Relaxed structures from a DFT study of C on Si's site near the interface of nitrided SiO2 on the polar faces of 4H-SiC

They can include metastable forms and reference structures, such as a clean host or a free molecule. Learned potentials proposed many of the starting structures, and made any amorphous part.

A periodic cell (C84H3N13O62Si121, charge +2), relaxed in r2SCAN:
283
Lattice="11.0972 0 0 -0.4268 11.089 0 -0.4669 -0.38 26.8402" pbc="T T T"
C 7.985 0.703 0.547
C 2.026 2.059 0.713
C 3.28 7.281 0.684
C 0.213 7.939 0.683
C 10.129 2.939 0.798
C 6.339 6.509 0.755
N 5.006 1.377 0.929
C 1.215 5.054 0.868
N 8.381 8.785 0.899
N 5.408 9.568 0.87
N 2.452 10.252 0.948
N 10.544 10.97 0.905
N 7.097 3.607 0.985
N 4.193 4.282 0.982
N 9.25 5.822 1.02
Si 7.107 10.013 1.246
Si 9.726 1.138 1.301
Si 6.682 1.901 1.349
Si 5.03 7.86 1.273
Si 1.995 8.563 1.334
Si 10.05 9.293 1.296
Si 1.577 0.329 1.352
Si 3.755 2.585 1.355
Si 0.764 3.327 1.42
Si 8.78 4.131 1.432
Si 5.841 4.77 1.441
Si 2.944 5.508 1.425
Si 8.054 7.076 1.405
Si 4.142 10.762 1.355
Si -0.157 6.24 1.468
C 9.684 1.132 3.215
C 4.993 7.77 3.194
C 1.993 8.499 3.234
C 10.133 9.236 3.22
C 7.13 10.027 3.186
C 1.58 0.38 3.25
C 6.707 1.857 3.252
C 3.711 2.59 3.26
C 0.747 3.331 3.294
C 8.836 4.085 3.31
C 5.855 4.821 3.315
C 2.882 5.563 3.299
C -0.118 6.281 3.328
C 7.98 7.053 3.287
C 4.143 10.733 3.251
Si 8.836 10.489 3.843
Si 6.276 0.141 3.876
Si 3.285 0.872 3.888
Si 0.299 1.606 3.882
Si 8.403 2.352 3.89
Si 5.413 3.084 3.91
Si 2.452 3.827 3.91
Si 10.554 4.552 3.933
Si 7.558 5.323 3.926
Si 4.583 6.061 3.904
Si 1.591 6.787 3.909
Si 9.693 7.537 3.91
Si 6.701 8.299 3.858
Si 3.712 9.011 3.863
Si 0.724 9.756 3.886
C 6.277 0.134 5.78
C 3.292 0.872 5.784
C 0.299 1.606 5.776
C 8.406 2.346 5.787
C 5.407 3.083 5.818
C 2.448 3.836 5.796
C 10.566 4.552 5.828
C 7.56 5.315 5.812
C 4.583 6.061 5.794
C 1.591 6.797 5.803
C 9.696 7.535 5.802
C 6.698 8.278 5.77
C 3.714 9.003 5.771
C 0.736 9.761 5.802
C 8.838 10.476 5.752
Si 1.595 0.411 6.431
Si 9.69 1.105 6.389
Si 6.7 1.854 6.417
Si 3.69 2.585 6.442
Si 0.766 3.307 6.434
Si 8.844 4.072 6.411
Si 5.849 4.813 6.424
Si 2.881 5.563 6.411
Si -0.116 6.292 6.416
Si 7.984 7.042 6.419
Si 4.999 7.779 6.414
Si 2.013 8.52 6.425
Si 10.126 9.26 6.415
Si 7.132 9.993 6.402
Si 4.145 10.726 6.407
C 1.636 0.565 8.346
C 9.677 1.102 8.268
C 6.671 1.868 8.306
C 0.864 3.214 8.34
C 8.853 4.076 8.285
C 5.829 4.797 8.312
C 2.88 5.577 8.29
C -0.118 6.286 8.293
C 7.986 7.042 8.312
C 4.993 7.779 8.307
C 2.001 8.547 8.322
C 10.146 9.283 8.308
C 7.127 9.995 8.297
C 4.141 10.727 8.303
C 3.538 2.545 8.353
Si -0.093 -0.061 8.945
Si 7.973 0.627 8.936
Si 4.952 1.36 8.945
C 2.056 2.064 8.898
Si 10.136 2.806 8.873
Si 7.138 3.583 8.94
Si 1.199 5.058 8.898
Si 9.28 5.795 8.939
Si 6.269 6.536 8.948
Si 8.425 8.778 8.944
Si 5.425 9.491 8.949
Si 4.106 4.305 8.958
Si 3.29 7.294 8.961
Si 0.304 8.018 8.957
Si 2.435 10.283 8.963
C 2.034 2.09 10.528
C 10.077 2.836 10.714
C -0.118 -0.089 10.837
C 7.98 0.637 10.829
C 4.985 1.368 10.827
C 7.135 3.602 10.828
C 1.167 5.121 10.752
C 9.271 5.805 10.835
C 6.273 6.55 10.838
C 8.414 8.786 10.832
C 5.412 9.489 10.844
C 4.144 4.343 10.854
C 3.279 7.281 10.862
C 0.278 8.024 10.858
C 2.424 10.241 10.859
Si 0.736 3.334 11.098
Si 9.697 1.153 11.448
Si 6.689 1.883 11.448
Si 3.68 2.61 11.413
Si 8.859 4.071 11.444
Si 7.987 7.055 11.446
Si 1.583 0.422 11.456
Si 5.86 4.832 11.487
Si 2.84 5.553 11.503
Si -0.124 6.286 11.498
Si 4.982 7.759 11.506
Si 1.978 8.508 11.495
Si 10.113 9.291 11.485
Si 7.113 10.007 11.467
Si 4.135 10.735 11.473
C 0.763 3.302 12.829
C 9.723 1.173 13.337
C 6.681 1.888 13.308
C 3.677 2.609 13.327
C 7.999 7.062 13.304
C 7.108 10.012 13.347
C 8.908 4.048 13.352
C 5.907 4.836 13.392
C 2.828 5.507 13.429
C -0.122 6.25 13.438
C 4.97 7.727 13.419
C 1.97 8.49 13.369
C 10.112 9.317 13.385
C 4.138 10.716 13.351
C 1.595 0.427 13.453
Si 0.358 1.838 13.884
Si 8.401 2.364 13.94
Si 2.214 3.738 13.877
Si -0.361 4.376 13.877
Si 7.667 5.335 13.936
Si 3.681 8.991 13.94
Si 6.251 0.167 13.962
Si 3.328 0.895 13.997
Si 5.412 3.134 13.988
Si 9.676 7.588 13.971
Si 6.699 8.268 13.988
Si 8.799 10.558 13.961
Si 4.552 5.97 14.071
Si 1.567 6.74 14.1
Si 0.716 9.751 14.072
C 0.736 3.301 15.163
O 7.963 5.456 15.541
H 6.708 8.26 15.467
O 3.627 0.983 15.615
O 8.381 2.198 15.572
O 3.485 8.959 15.557
O 8.545 10.749 15.588
N 6.292 0.421 15.695
N 5.351 3.114 15.74
O 4.551 5.691 15.702
N 9.503 7.788 15.673
N 0.736 9.444 15.812
N 1.639 6.812 15.865
Si 7.914 0.762 16.216
Si 5.042 1.475 16.301
H 0.711 3.286 16.251
Si 2.135 8.456 16.311
Si 8.995 6.327 16.445
Si 5.01 4.506 16.747
O 10.373 5.455 16.686
Si -0.625 8.795 16.708
Si 0.618 6.267 17.191
O 6.137 5.177 17.706
O 0.035 7.7 17.719
O 7.905 0.876 17.788
O 3.915 3.941 17.837
O 8.23 6.778 17.76
O 2.594 8.439 17.831
O 9.759 9.71 17.828
O 4.894 1.528 17.91
Si 6.88 6.352 18.537
O 1.166 5.667 18.609
O 5.958 7.675 18.695
O 0.284 0.658 18.834
Si 3.991 2.602 18.77
O 2.511 2.002 18.978
Si 10.012 10.481 19.229
Si 7.617 0.386 19.298
O 6.026 10.341 19.331
Si 2.471 8.865 19.376
O 2.08 10.432 19.381
Si 1.723 0.749 19.584
O 9.002 -0.24 19.798
Si 5.538 8.835 19.752
O 7.443 5.809 19.941
Si 0.688 6.379 20.035
O 3.949 8.774 20.006
O 10.148 6.215 20.12
O 1.43 7.842 20.095
O 7.408 1.737 20.153
O 4.634 2.818 20.224
O -0.375 9.809 20.562
Si 8.812 5.518 20.759
O 8.934 3.892 20.873
O 6.233 8.443 21.15
O 1.417 0.864 21.185
Si 7.924 2.712 21.355
O 1.205 5.652 21.393
Si 5.134 2.62 21.747
Si 0.21 10.668 21.834
O 6.553 3.386 21.921
O 5.433 1.073 22.154
O 8.58 6.138 22.227
O 7.59 10.429 22.166
O 8.658 1.837 22.51
Si 6.604 9.205 22.509
O 10.528 0.033 22.785
O 3.991 3.124 22.76
O 1.263 9.895 22.8
Si 8.974 0.326 23.003
Si 1.308 5.78 22.995
O 5.305 9.805 23.256
O 2.371 6.913 23.445
Si 5.274 0.235 23.529
Si 7.734 6.616 23.494
O 7.336 8.166 23.464
O 1.833 4.372 23.561
O 6.402 5.708 23.677
O -0.08 6.139 23.738
O 3.715 0.223 23.878
Si 3.19 3.661 24.041
Si 2.033 10.353 24.155
O 8.626 0.015 24.576
O 4.595 7.316 24.748
O 6.132 0.868 24.779
O 4.199 4.68 24.799
Si 5.302 5.855 24.835
O 8.642 6.539 24.816
Si 2.998 7.527 24.788
O 2.566 9.055 24.944
O 1.504 0.124 25.133
O 2.653 2.534 25.078
Si 10.132 6.052 25.083
O -0.056 2.158 25.209
O 8.261 2.377 25.356
Si 7.596 0.87 25.498
O 9.99 4.475 25.472
Si 1.424 1.65 25.668
Si 9.732 2.913 25.811
O 2.513 6.702 26.128
O -0.282 7.15 26.127
O 6.141 5.845 26.221
H 0.791 4.68 26.618

A periodic cell (C84H3N13O62Si121, charge -2), relaxed in r2SCAN:
283
Lattice="11.0972 0 0 -0.4268 11.089 0 -0.4669 -0.38 26.8402" pbc="T T T"
C 8.004 0.707 0.547
C 2.045 2.067 0.719
C 3.303 7.298 0.709
C 0.225 7.953 0.705
C 10.147 2.946 0.806
C 6.356 6.528 0.763
N 5.023 1.386 0.921
C 1.231 5.065 0.873
N 8.396 8.793 0.893
N 5.423 9.572 0.868
N 2.467 10.256 0.943
N 10.563 10.976 0.903
N 7.116 3.618 0.971
N 4.212 4.296 0.97
N 9.27 5.832 1.008
Si 9.749 1.139 1.327
Si 5.044 7.863 1.303
Si 10.066 9.296 1.321
Si 7.121 10.011 1.273
Si 1.596 0.331 1.383
Si 6.698 1.911 1.364
Si 3.779 2.599 1.379
Si 0.782 3.34 1.446
Si 5.861 4.787 1.447
Si 2.961 5.521 1.445
Si 8.069 7.084 1.42
Si 2.01 8.56 1.355
Si 4.157 10.767 1.379
Si 8.796 4.145 1.452
Si -0.14 6.254 1.492
C 9.704 1.139 3.22
C 6.733 1.862 3.238
C 5.01 7.783 3.207
C 2.007 8.509 3.244
C 10.149 9.247 3.224
C 7.147 10.036 3.19
C 1.6 0.39 3.259
C 3.735 2.603 3.258
C 0.768 3.339 3.301
C 8.856 4.096 3.308
C 5.878 4.843 3.299
C 2.9 5.572 3.303
C -0.1 6.289 3.336
C 8.002 7.066 3.286
C 4.16 10.744 3.254
Si 6.294 0.15 3.892
Si 3.309 0.888 3.917
Si 0.323 1.612 3.909
Si 8.426 2.361 3.903
Si 5.452 3.101 3.909
Si 2.476 3.832 3.942
Si 7.579 5.335 3.938
Si 4.601 6.069 3.92
Si 1.61 6.796 3.932
Si 9.712 7.546 3.931
Si 6.718 8.304 3.876
Si 3.726 9.018 3.882
Si 0.742 9.759 3.91
Si 8.856 10.492 3.864
Si 10.575 4.557 3.961
C 6.292 0.146 5.782
C 3.314 0.898 5.79
C 0.315 1.609 5.785
C 8.432 2.358 5.78
C 5.465 3.107 5.766
C 2.471 3.836 5.808
C 10.585 4.554 5.841
C 7.586 5.333 5.807
C 4.597 6.07 5.797
C 1.605 6.805 5.811
C 9.714 7.544 5.808
C 6.71 8.287 5.774
C 3.725 9.016 5.778
C 0.747 9.769 5.807
C 8.85 10.48 5.756
Si 9.697 1.112 6.404
Si 6.723 1.875 6.425
Si 8.857 4.081 6.432
Si 5.875 4.827 6.43
Si 2.888 5.562 6.43
Si -0.105 6.297 6.435
Si 8.001 7.056 6.431
Si 5.004 7.791 6.424
Si 2.018 8.536 6.441
Si 10.137 9.274 6.446
Si 7.141 10.007 6.415
Si 4.149 10.75 6.424
Si 1.615 0.422 6.46
Si 3.759 2.617 6.485
Si 0.784 3.303 6.48
C 1.579 0.497 8.334
C 9.654 1.087 8.255
C 6.736 1.859 8.305
C 3.877 2.664 8.261
C 8.838 4.08 8.295
C 5.879 4.862 8.308
C 2.889 5.575 8.296
C -0.108 6.276 8.304
C 7.999 7.058 8.318
C 4.995 7.79 8.31
C 2.003 8.559 8.33
C 10.127 9.28 8.326
C 7.127 9.99 8.304
C 4.151 10.746 8.308
C 0.773 3.179 8.365
Si 7.983 0.628 8.92
Si 4.982 1.418 8.896
Si 10.116 2.779 8.886
Si 7.133 3.598 8.92
Si 4.16 4.304 8.905
Si 1.199 5.012 8.891
Si 9.276 5.793 8.929
Si 6.285 6.561 8.934
Si 3.28 7.295 8.949
Si 0.291 8.029 8.948
Si 8.429 8.785 8.937
Si 5.414 9.512 8.937
Si 2.419 10.326 8.947
Si -0.091 0.006 8.966
C 1.293 1.846 9.113
C 1.872 2.036 10.554
C 10.029 2.837 10.733
C 7.964 0.632 10.829
C 4.975 1.363 10.803
C 7.108 3.602 10.825
C 4.126 4.339 10.827
C 1.149 5.099 10.755
C 9.255 5.802 10.838
C 6.26 6.55 10.837
C 8.394 8.776 10.839
C 5.395 9.488 10.842
C -0.156 -0.116 10.861
C 3.262 7.279 10.861
C 0.265 8.019 10.864
C 2.4 10.248 10.866
Si 0.679 3.323 11.127
Si 3.624 2.583 11.291
Si 9.681 1.142 11.437
Si 6.666 1.874 11.417
Si 8.828 4.065 11.43
Si 7.972 7.047 11.431
Si 7.1 10.002 11.444
Si 4.119 10.74 11.438
Si 1.532 0.403 11.477
Si 5.831 4.821 11.453
Si 2.831 5.536 11.464
Si -0.131 6.274 11.471
Si 4.97 7.757 11.478
Si 1.969 8.509 11.473
Si 10.094 9.276 11.473
C 0.713 3.319 12.859
C 9.695 1.17 13.348
C 6.655 1.885 13.299
C 3.64 2.598 13.29
C 7.976 7.055 13.307
C 7.087 10.01 13.343
C 4.113 10.714 13.341
C 8.875 4.053 13.362
C 5.877 4.833 13.382
C 2.807 5.503 13.42
C -0.147 6.251 13.442
C 4.948 7.727 13.411
C 1.948 8.489 13.373
C 10.087 9.306 13.397
C 1.56 0.417 13.488
Si 6.228 0.162 13.927
Si 0.333 1.838 13.892
Si 8.375 2.362 13.92
Si 5.371 3.123 13.932
Si 2.195 3.728 13.853
Si -0.392 4.378 13.883
Si 7.634 5.327 13.92
Si 3.665 8.99 13.918
Si 8.78 10.553 13.945
Si 3.302 0.894 13.966
Si 4.53 5.967 14.037
Si 9.656 7.577 13.952
Si 6.676 8.265 13.966
Si 1.549 6.729 14.066
Si 0.694 9.748 14.059
C 0.718 3.303 15.182
H 6.689 8.257 15.45
O 7.924 5.452 15.547
O 3.604 0.98 15.605
O 8.349 2.197 15.57
O 3.475 8.947 15.552
O 8.524 10.734 15.591
N 6.268 0.411 15.684
N 5.321 3.11 15.717
O 4.539 5.703 15.695
N 9.493 7.768 15.678
N 0.719 9.433 15.825
N 1.614 6.797 15.864
Si 7.889 0.755 16.18
Si 5.021 1.472 16.259
H 0.705 3.282 16.273
Si 2.118 8.441 16.278
Si 8.968 6.315 16.427
Si 4.987 4.499 16.702
O 10.337 5.442 16.726
Si -0.634 8.771 16.695
Si 0.596 6.259 17.172
O 6.102 5.159 17.709
O 0.016 7.685 17.736
O 7.892 0.865 17.767
O 3.9 3.943 17.827
O 8.208 6.765 17.76
O 2.578 8.431 17.816
O 9.747 9.684 17.835
O 4.881 1.522 17.887
Si 6.857 6.334 18.514
O 1.15 5.661 18.609
Si 3.983 2.595 18.732
O 5.939 7.662 18.699
O 0.268 0.654 18.824
O 2.498 2 18.961
Si 9.997 10.472 19.213
Si 7.607 0.383 19.265
Si 2.454 8.858 19.347
O 6.018 10.333 19.33
O 2.065 10.429 19.378
Si 1.71 0.748 19.56
Si 5.521 8.83 19.741
O 8.992 -0.234 19.789
O 7.416 5.8 19.933
Si 0.668 6.385 20.017
O 3.931 8.777 19.994
O 7.394 1.731 20.132
O 10.125 6.218 20.113
O 1.418 7.846 20.093
O 4.613 2.794 20.205
O -0.39 9.819 20.561
Si 8.789 5.518 20.743
O 8.916 3.888 20.857
O 6.208 8.444 21.148
O 1.404 0.878 21.163
Si 7.903 2.707 21.331
O 1.173 5.668 21.389
Si 5.115 2.614 21.727
Si 0.202 10.686 21.825
O 6.533 3.39 21.887
O 5.44 1.077 22.151
O 8.565 6.132 22.213
O 7.599 10.415 22.152
O 8.631 1.832 22.488
Si 6.602 9.203 22.504
O 3.974 3.121 22.737
O 10.518 0.058 22.769
O 1.26 9.924 22.788
Si 8.959 0.328 23
Si 1.283 5.79 22.995
O 5.315 9.818 23.256
O 2.334 6.931 23.443
O 7.336 8.157 23.446
Si 5.287 0.249 23.538
O 1.833 4.38 23.532
Si 7.733 6.604 23.496
O 6.402 5.698 23.666
O -0.105 6.128 23.738
O 3.723 0.236 23.857
Si 3.182 3.666 24.031
Si 2.038 10.371 24.151
O 8.611 0.004 24.562
O 4.589 7.32 24.649
O 6.15 0.88 24.773
O 4.202 4.684 24.762
Si 5.297 5.869 24.828
O 8.642 6.537 24.807
Si 2.994 7.53 24.787
O 2.581 9.069 24.91
O 1.509 0.142 25.115
O 2.65 2.537 25.054
Si 10.13 6.052 25.114
O -0.043 2.165 25.209
O 8.289 2.36 25.343
Si 7.61 0.865 25.529
O 9.984 4.467 25.455
Si 1.431 1.659 25.695
Si 9.746 2.911 25.838
O 2.55 6.718 26.122
O -0.28 7.149 26.125
O 6.126 5.892 26.201
H 0.807 4.695 26.623

A periodic cell (C84H3N13O62Si121, charge +1, net moment 1 μB), relaxed in HSE06:
283
Lattice="11.0972 0 0 -0.4268 11.089 0 -0.4669 -0.38 26.8402" pbc="T T T"
C 7.979 0.712 0.568
C 2.021 2.072 0.735
C 3.276 7.303 0.714
C 0.194 7.957 0.698
C 10.12 2.951 0.824
C 6.328 6.524 0.772
C 1.204 5.07 0.893
N 8.367 8.798 0.923
N 5.397 9.576 0.899
N 10.535 10.983 0.929
N 4.996 1.387 0.958
N 7.082 3.617 1.003
N 4.182 4.295 1.007
N 9.236 5.834 1.038
N 2.44 10.261 0.974
Si 9.72 1.147 1.329
Si 5.017 7.863 1.302
Si 10.039 9.3 1.32
Si 7.095 10.02 1.276
Si 1.568 0.337 1.378
Si 6.671 1.913 1.374
Si 3.749 2.599 1.384
Si 0.755 3.342 1.445
Si 2.934 5.528 1.448
Si 8.036 7.087 1.425
Si 1.979 8.563 1.354
Si 4.13 10.768 1.384
Si 8.763 4.147 1.451
Si 5.83 4.785 1.463
Si -0.172 6.262 1.484
C 9.673 1.147 3.238
C 4.982 7.782 3.218
C 10.121 9.256 3.239
C 7.12 10.041 3.206
C 1.569 0.395 3.271
C 6.694 1.869 3.273
C 3.698 2.6 3.283
C 0.733 3.348 3.317
C 8.814 4.1 3.319
C 5.839 4.832 3.334
C 2.868 5.575 3.32
C -0.133 6.306 3.336
C 7.967 7.068 3.301
C 1.978 8.514 3.258
C 4.133 10.742 3.272
Si 6.268 0.149 3.891
Si 3.278 0.878 3.898
Si 0.291 1.617 3.899
Si 8.393 2.365 3.904
Si 5.402 3.094 3.929
Si 2.442 3.839 3.927
Si 10.528 4.58 3.923
Si 7.539 5.34 3.937
Si 4.57 6.073 3.92
Si 1.577 6.801 3.922
Si 9.677 7.556 3.919
Si 6.687 8.31 3.872
Si 3.7 9.014 3.875
Si 0.716 9.764 3.902
Si 8.828 10.5 3.859
C 6.27 0.143 5.793
C 3.292 0.871 5.792
C 0.295 1.625 5.801
C 8.395 2.364 5.799
C 5.387 3.089 5.841
C 2.431 3.84 5.82
C 10.517 4.6 5.799
C 7.529 5.336 5.819
C 4.564 6.071 5.806
C 1.574 6.808 5.814
C 9.676 7.566 5.808
C 6.684 8.294 5.78
C 3.705 9.009 5.784
C 0.73 9.782 5.825
C 8.829 10.496 5.766
Si 1.605 0.431 6.434
Si 9.679 1.123 6.395
Si 6.689 1.864 6.42
Si 3.668 2.574 6.446
Si 0.709 3.363 6.385
Si 8.807 4.101 6.405
Si 5.822 4.826 6.433
Si 2.862 5.574 6.417
Si -0.146 6.33 6.409
Si 7.965 7.064 6.421
Si 4.987 7.788 6.419
Si 2.003 8.531 6.426
Si 10.115 9.289 6.423
Si 7.125 10.006 6.407
Si 4.144 10.725 6.409
C 0.541 3.53 8.213
C 9.689 1.121 8.274
C 6.683 1.867 8.31
C 8.776 4.114 8.276
C 5.787 4.792 8.322
C 2.862 5.565 8.295
C -0.159 6.361 8.284
C 7.969 7.059 8.315
C 4.989 7.774 8.312
C 2.002 8.535 8.325
C 10.148 9.324 8.317
C 7.132 10 8.303
C 4.157 10.71 8.312
C 1.695 0.574 8.383
C 3.527 2.483 8.39
Si 7.984 0.626 8.938
Si 10.031 2.857 8.855
Si 7.097 3.597 8.939
Si 1.143 5.159 8.881
Si 9.253 5.822 8.928
Si 6.255 6.536 8.947
Si 8.424 8.793 8.943
Si 5.439 9.479 8.95
Si -0.085 -0.035 8.972
Si 5.012 1.316 8.965
C 2.369 1.759 9.042
Si 4.078 4.297 8.985
Si 3.292 7.283 8.962
Si 0.287 8.057 8.956
Si 2.48 10.223 8.984
C 2.128 1.997 10.508
C 10.09 2.824 10.69
C 1.177 5.107 10.727
C 7.999 0.626 10.828
C 5.016 1.346 10.835
C 7.142 3.59 10.825
C 9.278 5.798 10.823
C 6.281 6.537 10.837
C 8.425 8.777 10.831
C 5.427 9.473 10.845
C -0.101 -0.098 10.851
C 4.152 4.326 10.867
C 3.289 7.261 10.86
C 0.288 8.017 10.856
C 2.446 10.208 10.868
Si 0.762 3.309 11.017
Si 9.714 1.141 11.436
Si 6.721 1.866 11.444
Si 3.737 2.593 11.431
Si 8.875 4.059 11.42
Si 7.998 7.043 11.43
Si 1.602 0.366 11.477
Si 5.878 4.818 11.482
Si 2.849 5.537 11.492
Si -0.114 6.271 11.475
Si 4.996 7.741 11.497
Si 1.994 8.476 11.491
Si 10.124 9.272 11.48
Si 7.131 9.992 11.458
Si 4.161 10.708 11.476
C 0.807 3.256 12.755
C 9.743 1.158 13.322
C 6.702 1.872 13.304
C 3.702 2.585 13.329
C 8.929 4.031 13.324
C 8.014 7.046 13.29
C 7.123 9.997 13.338
C 5.925 4.818 13.386
C 2.838 5.485 13.414
C -0.107 6.228 13.413
C 4.982 7.706 13.411
C 1.982 8.464 13.366
C 10.125 9.299 13.38
C 4.156 10.694 13.351
C 1.617 0.399 13.452
Si 0.383 1.815 13.835
Si 2.236 3.711 13.828
Si -0.333 4.346 13.799
Si 6.273 0.15 13.948
Si 8.427 2.346 13.917
Si 7.692 5.316 13.911
Si 9.693 7.563 13.948
Si 3.697 8.964 13.93
Si 8.816 10.542 13.944
Si 3.354 0.871 13.988
Si 5.44 3.114 13.978
Si 6.716 8.249 13.967
Si 4.567 5.946 14.051
Si 1.58 6.712 14.082
Si 0.733 9.721 14.056
C 0.752 3.285 15.086
H 6.73 8.243 15.446
O 7.992 5.431 15.517
O 3.494 8.929 15.546
O 3.648 0.966 15.605
O 8.405 2.188 15.551
O 8.559 10.74 15.571
N 6.311 0.413 15.682
N 5.369 3.098 15.732
O 4.554 5.663 15.683
N 9.526 7.759 15.655
N 0.747 9.418 15.796
N 1.644 6.784 15.853
Si 7.933 0.757 16.19
H 0.71 3.28 16.172
Si 5.06 1.462 16.284
Si 2.138 8.428 16.284
Si 9.016 6.299 16.422
Si 5.02 4.489 16.729
O 10.388 5.428 16.682
Si -0.607 8.767 16.687
Si 0.627 6.247 17.179
O 6.137 5.174 17.69
O 8.241 6.751 17.731
O 0.042 7.675 17.705
O 7.921 0.876 17.764
O 3.934 3.924 17.829
O 2.585 8.43 17.808
O 9.796 9.689 17.814
O 4.904 1.515 17.894
Si 6.894 6.342 18.513
O 1.165 5.654 18.609
O 5.985 7.671 18.683
O 0.284 0.65 18.821
Si 3.998 2.58 18.751
O 2.516 1.98 18.945
Si 10.022 10.467 19.212
Si 7.627 0.373 19.264
Si 2.472 8.853 19.349
O 6.03 10.335 19.293
O 2.077 10.418 19.372
Si 1.724 0.737 19.564
Si 5.545 8.835 19.724
O 9.001 -0.275 19.76
O 7.454 5.801 19.918
Si 0.688 6.375 20.029
O 3.955 8.764 19.963
O 7.423 1.713 20.136
O 10.15 6.202 20.121
O 1.432 7.836 20.075
O 4.615 2.781 20.219
O -0.372 9.825 20.562
Si 8.811 5.503 20.748
O 8.927 3.877 20.85
O 6.223 8.469 21.133
O 1.422 0.874 21.16
Si 7.916 2.7 21.332
O 1.195 5.674 21.402
Si 5.124 2.612 21.741
Si 0.21 10.694 21.828
O 6.543 3.381 21.877
O 5.436 1.078 22.174
O 8.563 6.106 22.218
O 7.616 10.421 22.163
O 8.635 1.839 22.504
Si 6.615 9.21 22.496
O 10.527 0.072 22.769
O 3.992 3.128 22.757
O 1.257 9.934 22.806
Si 8.971 0.337 23.005
Si 1.295 5.784 23.006
O 5.332 9.817 23.258
O 7.343 8.151 23.427
Si 5.287 0.237 23.546
O 1.838 4.371 23.535
Si 7.729 6.601 23.487
O 2.342 6.919 23.47
O 6.395 5.709 23.693
O -0.09 6.118 23.759
O 3.729 0.215 23.89
Si 3.188 3.668 24.036
Si 2.031 10.368 24.166
O 8.623 0.026 24.575
O 4.578 7.323 24.718
O 6.141 0.865 24.795
O 4.192 4.689 24.787
Si 5.288 5.87 24.846
O 8.638 6.541 24.803
Si 2.983 7.532 24.809
O 2.547 9.062 24.94
O 1.512 0.149 25.14
O 2.646 2.55 25.077
Si 10.122 6.059 25.108
O -0.054 2.179 25.238
O 8.27 2.373 25.375
Si 7.602 0.872 25.52
O 9.972 4.484 25.5
Si 1.426 1.669 25.69
Si 9.731 2.923 25.843
O -0.31 7.152 26.149
O 6.1 5.868 26.238
O 2.525 6.729 26.154
H 0.777 4.695 26.643
